Relaxed structures: F-43m CdS(100) on P63/mmc YCuO2(11-20)

4 cells of CdS(100) on 1 of YCuO2(11-20), with [010] along [1-100]; the film is strained by +4.0% and −3.2% in the plane and −0.5% along its normal. The learned potential PET-MAD placed the film on the substrate, for up to three pairs of terminations. DFT then relaxed up to 6 Å on each side of the interface, with the rest of the substrate held and the rest of the film rigid, and the same atoms of each slab alone.

The strained slab of F-43m CdS(100) alone (32 Cd and 32 S atoms), relaxed in r2SCAN+rVV10:
64
Lattice="6.0948 0 0 0 11.3472 0 0 0 34.56" pbc="T T F"
Cd 2.748 4.701 6.846
Cd 2.748 10.375 6.845
S 1.077 0.646 7.041
S 4.425 3.088 7.039
S 1.078 6.32 7.041
S 4.425 8.763 7.038
Cd 5.797 4.704 8.475
Cd 5.798 10.377 8.475
Cd 2.751 1.867 8.572
Cd 2.752 7.542 8.571
S 4.281 0.424 10
S 1.22 3.312 10
S 4.28 6.098 10
S 1.22 8.985 10
Cd 5.797 1.868 11.443
Cd 2.749 4.705 11.443
Cd 5.797 7.542 11.443
Cd 2.749 10.378 11.443
S 1.225 0.45 12.902
S 4.273 3.286 12.902
S 1.225 6.123 12.902
S 4.273 8.96 12.902
Cd 2.749 1.868 14.36
Cd 5.797 4.705 14.36
Cd 2.749 7.542 14.36
Cd 5.797 10.378 14.36
S 4.273 0.45 15.819
S 1.225 3.286 15.819
S 4.273 6.123 15.819
S 1.225 8.96 15.819
Cd 5.797 1.868 17.278
Cd 2.749 4.705 17.278
Cd 5.797 7.542 17.278
Cd 2.749 10.378 17.278
S 1.225 0.45 18.736
S 4.273 3.286 18.736
S 1.225 6.123 18.736
S 4.273 8.96 18.736
Cd 2.749 1.868 20.195
Cd 5.797 4.705 20.195
Cd 2.749 7.542 20.195
Cd 5.797 10.378 20.195
S 4.273 0.45 21.654
S 1.225 3.286 21.654
S 4.273 6.123 21.654
S 1.225 8.96 21.654
Cd 5.797 1.868 23.113
Cd 2.749 4.705 23.113
Cd 5.797 7.542 23.113
Cd 2.749 10.378 23.113
S 1.236 0.478 24.555
S 4.27 3.265 24.555
S 1.236 6.152 24.555
S 4.27 8.938 24.555
Cd 5.797 4.712 25.985
Cd 5.797 10.386 25.985
Cd 2.752 1.871 26.081
Cd 2.752 7.545 26.081
S 4.129 0.264 27.517
S 1.384 3.493 27.51
S 4.129 5.938 27.517
S 1.384 9.167 27.51
Cd 5.804 1.879 27.715
Cd 5.804 7.553 27.715

The interface (32 Cd, 22 Cu, 44 O, 32 S and 22 Y atoms), relaxed in r2SCAN+rVV10:
152
Lattice="6.0948 0 0 0 11.3472 0 0 0 56" pbc="T T F"
O 4.213 1.042 7.183
O 4.219 4.618 7.193
Y 6.092 5.678 7.249
O 1.883 6.714 7.185
O 1.874 10.29 7.196
Cu 4.247 2.83 7.289
Cu 1.859 8.502 7.293
Y 6.092 11.343 7.252
Y 3.046 0 8.752
O 0.992 1.038 8.85
O 0.99 4.637 8.85
Y 3.046 5.668 8.752
Cu 0.941 2.838 8.89
O 5.099 6.71 8.851
Cu 5.145 8.509 8.895
O 5.1 10.308 8.855
Y 0 0.001 10.644
O 4.061 1.022 10.598
Cu 4.072 2.836 10.583
O 4.062 4.65 10.601
Y 6.094 5.674 10.643
O 2.033 6.694 10.598
Cu 2.027 8.509 10.582
O 2.033 10.323 10.6
Y 3.047 0 12.361
O 1.016 1.024 12.361
Cu 1.016 2.837 12.361
O 1.016 4.649 12.361
Y 3.047 5.674 12.361
O 5.079 6.698 12.361
Cu 5.079 8.51 12.361
O 5.079 10.323 12.361
Y 0 0 14.12
O 4.063 1.024 14.12
Cu 4.063 2.837 14.12
O 4.063 4.649 14.12
Y 0 5.674 14.12
O 2.032 6.698 14.12
Cu 2.032 8.51 14.12
O 2.032 10.323 14.12
Y 3.047 0 15.88
O 1.016 1.024 15.88
Cu 1.016 2.837 15.88
O 1.016 4.649 15.88
Y 3.047 5.674 15.88
O 5.079 6.698 15.88
Cu 5.079 8.51 15.88
O 5.079 10.323 15.88
Y 0 0 17.639
O 4.063 1.024 17.639
Cu 4.063 2.837 17.639
O 4.063 4.649 17.639
Y 0 5.674 17.639
O 2.032 6.698 17.639
Cu 2.032 8.51 17.639
O 2.032 10.323 17.639
Y 3.047 0 19.399
O 1.016 1.024 19.399
Cu 1.016 2.837 19.399
O 1.016 4.649 19.399
Y 3.047 5.674 19.399
O 5.079 6.698 19.399
Cu 5.079 8.51 19.399
O 5.079 10.323 19.399
Y 0.018 0.004 21.138
Y 6.079 5.659 21.134
O 4.063 1.013 21.189
Cu 4.054 2.818 21.229
O 4.04 4.625 21.154
O 2.025 6.704 21.159
Cu 2.06 8.51 21.211
O 2.061 10.316 21.182
O 1.04 0.968 22.918
O 0.965 4.68 22.884
Y 3.012 5.649 22.92
O 5.05 6.662 22.889
Cu 5.034 8.488 22.892
O 5.107 10.318 22.88
Cu 0.968 2.824 22.992
Y 3.08 11.327 23.008
Cu 4.15 2.791 24.385
Cu 2.153 8.284 24.524
O 4.094 4.61 24.618
Y 6.046 5.683 24.592
O 2.009 10.149 24.624
Y 0.036 11.275 24.551
O 4.233 0.996 24.709
O 2.032 6.458 24.822
S 0.747 2.966 25.548
S 5.539 8.559 25.577
Cd 2.55 4.597 26.217
Cd 1.556 9.508 26.771
Cd 4.939 2.031 26.868
Cd 4.78 7.495 27.61
S 0.217 0.134 28.027
S 0.253 5.665 28.088
S 3.233 3.167 28.264
S 3.007 8.798 28.631
Cd 1.679 1.597 29.574
Cd 4.8 4.463 29.719
Cd 4.857 10.277 29.701
Cd 1.521 7.069 29.752
S 3.222 0.19 31.142
S 0.175 3.027 31.142
S 3.222 5.864 31.142
S 0.175 8.701 31.142
Cd 4.746 1.609 32.6
Cd 1.699 4.446 32.6
Cd 4.746 7.282 32.6
Cd 1.699 10.119 32.6
S 0.175 0.19 34.059
S 3.222 3.027 34.059
S 0.175 5.864 34.059
S 3.222 8.701 34.059
Cd 1.699 1.609 35.518
Cd 4.746 4.446 35.518
Cd 1.699 7.282 35.518
Cd 4.746 10.119 35.518
S 3.222 0.19 36.977
S 0.175 3.027 36.977
S 3.222 5.864 36.977
S 0.175 8.701 36.977
Cd 4.746 1.609 38.435
Cd 1.699 4.446 38.435
Cd 4.746 7.282 38.435
Cd 1.699 10.119 38.435
S 0.175 0.19 39.894
S 3.222 3.027 39.894
S 0.175 5.864 39.894
S 3.222 8.701 39.894
Cd 1.699 1.609 41.353
Cd 4.746 4.446 41.353
Cd 1.699 7.282 41.353
Cd 4.746 10.119 41.353
S 3.222 0.19 42.811
S 0.175 3.027 42.811
S 3.222 5.864 42.811
S 0.175 8.701 42.811
Cd 4.761 1.62 44.256
Cd 1.674 4.438 44.264
Cd 4.761 7.293 44.256
Cd 1.674 10.112 44.264
S 3.234 3.039 45.701
S 3.234 8.713 45.701
S 0.18 0.207 45.751
S 0.18 5.881 45.751
Cd 2.047 1.299 47.121
Cd 4.434 4.805 47.123
Cd 2.047 6.973 47.121
Cd 4.434 10.479 47.123
S 3.162 0.13 48.87
S 3.162 5.804 48.87

The strained slab of F-43m CdS(100) alone (32 Cd and 32 S atoms), relaxed in r2SCAN+rVV10:
64
Lattice="6.0948 0 0 0 11.3472 0 0 0 38.4" pbc="T T F"
S 0.224 2.996 7.305
S 0.205 8.697 7.305
Cd 5.09 1.945 9.054
Cd 1.383 4.114 9.059
Cd 5.092 7.626 9.055
Cd 1.384 9.793 9.059
S 3.242 3.031 10.426
S 3.238 8.704 10.427
S 0.189 0.193 10.48
S 0.19 5.866 10.474
Cd 1.739 1.598 11.915
Cd 4.747 4.455 11.919
Cd 1.736 7.27 11.915
Cd 4.745 10.127 11.92
S 3.242 0.191 13.366
S 0.194 3.028 13.366
S 3.242 5.865 13.366
S 0.194 8.701 13.366
Cd 4.765 1.609 14.825
Cd 1.718 4.446 14.825
Cd 4.765 7.283 14.825
Cd 1.718 10.12 14.825
S 0.194 0.191 16.284
S 3.242 3.028 16.284
S 0.194 5.865 16.284
S 3.242 8.701 16.284
Cd 1.718 1.609 17.742
Cd 4.765 4.446 17.742
Cd 1.718 7.283 17.742
Cd 4.765 10.12 17.742
S 3.242 0.191 19.201
S 0.194 3.028 19.201
S 3.242 5.865 19.201
S 0.194 8.701 19.201
Cd 4.765 1.609 20.66
Cd 1.718 4.446 20.66
Cd 4.765 7.283 20.66
Cd 1.718 10.12 20.66
S 0.194 0.191 22.118
S 3.242 3.028 22.118
S 0.194 5.865 22.118
S 3.242 8.701 22.118
Cd 1.718 1.609 23.577
Cd 4.765 4.446 23.577
Cd 1.718 7.283 23.577
Cd 4.765 10.12 23.577
S 3.242 0.191 25.036
S 0.194 3.028 25.036
S 3.242 5.865 25.036
S 0.194 8.701 25.036
Cd 4.781 1.62 26.481
Cd 1.693 4.439 26.489
Cd 4.781 7.294 26.481
Cd 1.693 10.113 26.489
S 3.253 3.04 27.925
S 3.253 8.713 27.925
S 0.199 0.208 27.976
S 0.199 5.882 27.976
Cd 2.066 1.3 29.346
Cd 4.453 4.806 29.347
Cd 2.066 6.973 29.346
Cd 4.453 10.479 29.347
S 3.181 0.131 31.095
S 3.181 5.804 31.095
